Relaxed structures: P-3m1 SrMg2Sb2(0001) on Pm-3m BaZrO3(110)

5 cells of SrMg2Sb2(0001) on 4 of BaZrO3(110), with [1-100] along [001]; the film is strained by +2.8% and +0.7% in the plane and −1.0% along its normal. The learned potential PET-MAD placed the film on the substrate, for up to three pairs of terminations. DFT then relaxed up to 6 Å on each side of the interface, with the rest of the substrate held and the rest of the film rigid, and the same atoms of each slab alone.

The interface (28 Ba, 30 Mg, 84 O, 30 Sb, 15 Sr and 28 Zr atoms), relaxed in r2SCAN+rVV10:
215
Lattice="-8.3894 0 0 -4.1947 -11.8644 0 0 0 56" pbc="T T F"
O -10.484 -7.077 6.646
O -6.289 -7.077 6.646
O -6.289 -1.145 6.646
O -2.095 -1.145 6.646
Ba -8.388 -11.811 7.64
Ba -4.193 -11.811 7.64
O -8.386 -9.067 7.588
O -4.192 -9.067 7.588
Ba -8.388 -5.879 7.64
Ba -4.193 -5.879 7.64
O -8.386 -3.135 7.588
O -4.192 -3.135 7.588
Zr -10.486 -8.673 7.713
Zr -6.291 -8.673 7.713
Zr -6.291 -2.741 7.713
Zr -2.096 -2.741 7.713
O -10.486 -10.531 9.034
O -6.291 -10.531 9.034
O -6.291 -4.598 9.034
O -2.096 -4.598 9.034
O -10.488 -7.605 9.36
O -6.294 -7.605 9.36
O -6.294 -1.673 9.36
O -2.099 -1.673 9.36
Zr -10.487 -11.828 10.644
Zr -6.292 -11.828 10.644
O -8.389 -5.95 10.642
O -4.194 -5.95 10.642
Zr -6.292 -5.896 10.644
Zr -2.097 -5.896 10.644
O -8.389 -0.018 10.642
O -4.194 -0.018 10.642
Ba -8.389 -8.891 10.69
Ba -4.194 -8.891 10.69
Ba -8.389 -2.959 10.69
Ba -4.194 -2.959 10.69
O -10.487 -10.381 12.142
O -6.292 -10.381 12.142
O -10.487 -7.415 12.142
O -6.292 -7.415 12.142
O -6.292 -4.449 12.142
O -2.097 -4.449 12.142
O -6.292 -1.483 12.142
O -2.097 -1.483 12.142
Zr -10.487 -8.898 13.625
O -8.389 -8.898 13.625
Zr -6.292 -8.898 13.625
O -4.195 -8.898 13.625
Ba -8.389 -5.932 13.625
Ba -4.195 -5.932 13.625
O -8.389 -2.966 13.625
Zr -6.292 -2.966 13.625
O -4.195 -2.966 13.625
Zr -2.097 -2.966 13.625
Ba -4.195 0 13.625
Ba 0 0 13.625
O -10.487 -10.381 15.108
O -6.292 -10.381 15.108
O -10.487 -7.415 15.108
O -6.292 -7.415 15.108
O -6.292 -4.449 15.108
O -2.097 -4.449 15.108
O -6.292 -1.483 15.108
O -2.097 -1.483 15.108
Ba -8.389 -8.898 16.591
Ba -4.195 -8.898 16.591
O -8.389 -5.932 16.591
Zr -6.292 -5.932 16.591
O -4.195 -5.932 16.591
Zr -2.097 -5.932 16.591
Ba -8.389 -2.966 16.591
Ba -4.195 -2.966 16.591
Zr -6.292 0 16.591
O -4.195 0 16.591
Zr -2.097 0 16.591
O 0 0 16.591
O -10.487 -10.381 18.074
O -6.292 -10.381 18.074
O -10.487 -7.415 18.074
O -6.292 -7.415 18.074
O -6.292 -4.449 18.074
O -2.097 -4.449 18.074
O -6.292 -1.483 18.074
O -2.097 -1.483 18.074
Zr -10.487 -8.898 19.557
O -8.389 -8.898 19.557
Zr -6.292 -8.898 19.557
O -4.195 -8.898 19.557
Ba -8.389 -5.932 19.557
Ba -4.195 -5.932 19.557
O -8.389 -2.966 19.557
Zr -6.292 -2.966 19.557
O -4.195 -2.966 19.557
Zr -2.097 -2.966 19.557
Ba -4.195 0 19.557
Ba 0 0 19.557
O -10.487 -10.381 21.04
O -6.292 -10.381 21.04
O -10.487 -7.415 21.04
O -6.292 -7.415 21.04
O -6.292 -4.449 21.04
O -2.097 -4.449 21.04
O -6.292 -1.483 21.04
O -2.097 -1.483 21.04
Ba -4.216 -8.875 22.449
O -4.192 -11.851 22.486
Zr -6.285 -11.837 22.547
Ba -8.356 -8.881 22.457
O -8.386 -5.906 22.486
O -4.193 -5.934 22.521
Zr -2.092 -5.881 22.538
Ba -8.41 -2.976 22.487
Ba -4.168 -2.956 22.491
Zr -6.301 -0.006 22.503
O -4.197 -0.027 22.514
Zr -6.296 -5.924 22.552
O -6.314 -7.647 23.785
O -10.42 -7.534 23.843
O -6.343 -1.716 23.812
O -2.022 -1.668 23.826
O -10.494 -10.663 24.194
O -6.3 -10.596 24.187
O -6.297 -4.732 24.248
O -2.105 -4.608 24.19
O -4.197 -8.991 25.193
Zr -10.474 -8.844 25.279
O -4.17 -3.008 25.308
O -8.362 -9.03 25.352
Zr -6.266 -8.776 25.415
Zr -6.29 -2.91 25.375
O -8.418 -3.137 25.46
Zr -2.097 -2.746 25.456
Ba -8.464 -11.859 25.551
Ba -12.536 -11.834 25.617
Ba -4.132 -5.953 25.612
Ba -8.469 -5.97 25.681
O -6.311 -7.104 26.522
O -6.341 -1.405 26.63
O -2.146 -1.076 26.58
O -10.582 -7.625 26.778
Mg -2.148 -0.155 28.379
Mg -10.495 -8.619 28.482
Mg -6.205 -6.938 28.462
Mg -6.214 -1.752 28.527
Sb -4.887 -9.419 28.934
Sb -4.767 -4.354 28.919
Sb -9.005 -11.236 29.146
Mg -1.929 -4.327 29.051
Sb -8.863 -6.609 29.531
Sb -8.896 -2.044 29.552
Sr -11.755 -11.4 31.248
Sr -7.519 -9.125 31.256
Sr -3.396 -6.732 31.347
Sr -3.41 -1.884 31.338
Sr -7.428 -4.325 31.37
Sb -6.141 -11.443 33.297
Sb -10.336 -9.07 33.297
Sb -6.141 -6.697 33.297
Sb -1.947 -4.324 33.297
Sb -6.142 -1.951 33.297
Mg -8.926 -11.443 34.171
Mg -4.731 -9.07 34.171
Mg -8.926 -6.698 34.171
Mg -4.731 -4.325 34.171
Mg -8.926 -1.952 34.171
Mg -6.147 -11.444 36.19
Mg -10.342 -9.071 36.19
Mg -6.147 -6.698 36.19
Mg -1.952 -4.325 36.19
Mg -6.147 -1.952 36.19
Sb -8.934 -11.444 37.064
Sb -4.739 -9.071 37.064
Sb -8.934 -6.698 37.064
Sb -4.739 -4.325 37.064
Sb -8.934 -1.952 37.064
Sr -11.732 -11.445 39.055
Sr -7.537 -9.072 39.055
Sr -3.343 -6.699 39.055
Sr -7.537 -4.326 39.055
Sr -3.343 -1.953 39.055
Sb -6.141 -11.443 41.044
Sb -10.336 -9.07 41.044
Sb -6.141 -6.697 41.044
Sb -1.947 -4.324 41.044
Sb -6.142 -1.951 41.044
Mg -8.926 -11.443 41.917
Mg -4.731 -9.07 41.917
Mg -8.926 -6.698 41.917
Mg -4.731 -4.325 41.917
Mg -8.926 -1.952 41.917
Mg -6.147 -11.444 43.936
Mg -10.342 -9.071 43.936
Mg -6.147 -6.698 43.936
Mg -1.952 -4.325 43.936
Mg -6.147 -1.952 43.936
Sb -8.934 -11.444 44.81
Sb -4.739 -9.071 44.81
Sb -8.934 -6.698 44.81
Sb -4.739 -4.325 44.81
Sb -8.934 -1.952 44.81
Sr -11.722 -11.445 46.774
Sr -7.528 -9.072 46.774
Sr -3.333 -6.699 46.774
Sr -7.528 -4.327 46.774
Sr -3.333 -1.954 46.774
Sb -6.141 -11.445 48.858
Sb -10.336 -9.072 48.858
Sb -6.141 -6.699 48.858
Sb -1.947 -4.327 48.858
Sb -6.141 -1.954 48.858
Mg -8.925 -11.442 49.367
Mg -4.731 -9.069 49.367
Mg -8.925 -6.697 49.367
Mg -4.731 -4.324 49.367
Mg -8.925 -1.951 49.367

The strained slab of P-3m1 SrMg2Sb2(0001) alone (30 Mg, 30 Sb and 15 Sr atoms), relaxed in r2SCAN+rVV10:
75
Lattice="-8.3894 0 0 -4.1947 -11.8644 0 0 0 34.56" pbc="T T F"
Mg -6.125 -11.445 6.967
Mg -10.32 -9.073 6.966
Mg -6.125 -6.699 6.966
Mg -1.929 -4.326 6.966
Mg -6.125 -1.953 6.966
Sb -8.906 -11.447 7.479
Sb -4.712 -9.073 7.477
Sb -8.907 -6.699 7.477
Sb -4.712 -4.326 7.477
Sb -8.907 -1.954 7.477
Sr -11.708 -11.447 9.56
Sr -7.515 -9.075 9.561
Sr -3.321 -6.702 9.561
Sr -7.516 -4.328 9.56
Sr -3.32 -1.957 9.562
Sb -6.11 -11.447 11.525
Sb -10.305 -9.075 11.525
Sb -6.11 -6.702 11.525
Sb -1.916 -4.329 11.525
Sb -6.11 -1.956 11.525
Mg -8.895 -11.448 12.399
Mg -4.7 -9.075 12.399
Mg -8.895 -6.702 12.399
Mg -4.7 -4.329 12.399
Mg -8.895 -1.956 12.399
Mg -6.116 -11.449 14.417
Mg -10.31 -9.076 14.417
Mg -6.116 -6.703 14.417
Mg -1.921 -4.33 14.417
Mg -6.116 -1.957 14.417
Sb -8.902 -11.448 15.292
Sb -4.708 -9.075 15.292
Sb -8.902 -6.703 15.292
Sb -4.708 -4.33 15.292
Sb -8.902 -1.957 15.292
Sr -11.701 -11.45 17.282
Sr -7.506 -9.077 17.282
Sr -3.311 -6.704 17.282
Sr -7.506 -4.331 17.282
Sr -3.311 -1.958 17.282
Sb -6.11 -11.447 19.271
Sb -10.305 -9.075 19.271
Sb -6.11 -6.702 19.271
Sb -1.916 -4.329 19.271
Sb -6.11 -1.956 19.271
Mg -8.895 -11.448 20.145
Mg -4.7 -9.075 20.145
Mg -8.895 -6.702 20.145
Mg -4.7 -4.329 20.145
Mg -8.895 -1.956 20.145
Mg -6.116 -11.449 22.163
Mg -10.31 -9.076 22.163
Mg -6.116 -6.703 22.163
Mg -1.921 -4.33 22.163
Mg -6.116 -1.957 22.163
Sb -8.902 -11.448 23.038
Sb -4.708 -9.075 23.038
Sb -8.902 -6.703 23.038
Sb -4.708 -4.33 23.038
Sb -8.902 -1.957 23.038
Sr -11.691 -11.45 25.001
Sr -7.496 -9.077 25.001
Sr -3.302 -6.704 25.001
Sr -7.496 -4.331 25.001
Sr -3.302 -1.958 25.001
Sb -6.11 -11.45 27.085
Sb -10.305 -9.077 27.085
Sb -6.11 -6.704 27.085
Sb -1.915 -4.331 27.085
Sb -6.11 -1.958 27.085
Mg -8.894 -11.447 27.594
Mg -4.699 -9.074 27.594
Mg -8.894 -6.701 27.594
Mg -4.699 -4.328 27.594
Mg -8.894 -1.956 27.594
